Relaxed crystal structures

K2ZnSiO4 (Pc), relaxed in PBE:
{"group": "Pn", "cell": {"a": 7.903, "b": 5.574, "c": 5.542, "beta": 90}, "sites": [["Zn", "2a", 0.125, 0.7845, 0], ["Si", "2a", 0.3749, 0.2898, 0.0032], ["K", "2a", 0.1225, 0.2204, 0.4875], ["K", "2a", 0.3765, 0.7242, 0.4828], ["O", "2a", 0.3196, 0.5714, 0.9473], ["O", "2a", 0.2105, 0.1164, 0.944], ["O", "2a", 0.4258, 0.2616, 0.292], ["O", "2a", 0.5446, 0.2286, 0.8398]]}

KSi2O3N (Ama2), relaxed in PBE:
{"group": "Ama2", "cell": {"a": 8.4, "b": 9.407, "c": 4.99}, "sites": [["K", "4b", 0.25, 0.0141, 0], ["Si", "8c", 0.0565, 0.3373, 0.0086], ["N", "4a", 0, 0, 0.5848], ["O", "8c", -0.0274, 0.2087, 0.1897], ["O", "4b", 0.25, 0.3105, 1.0607]]}
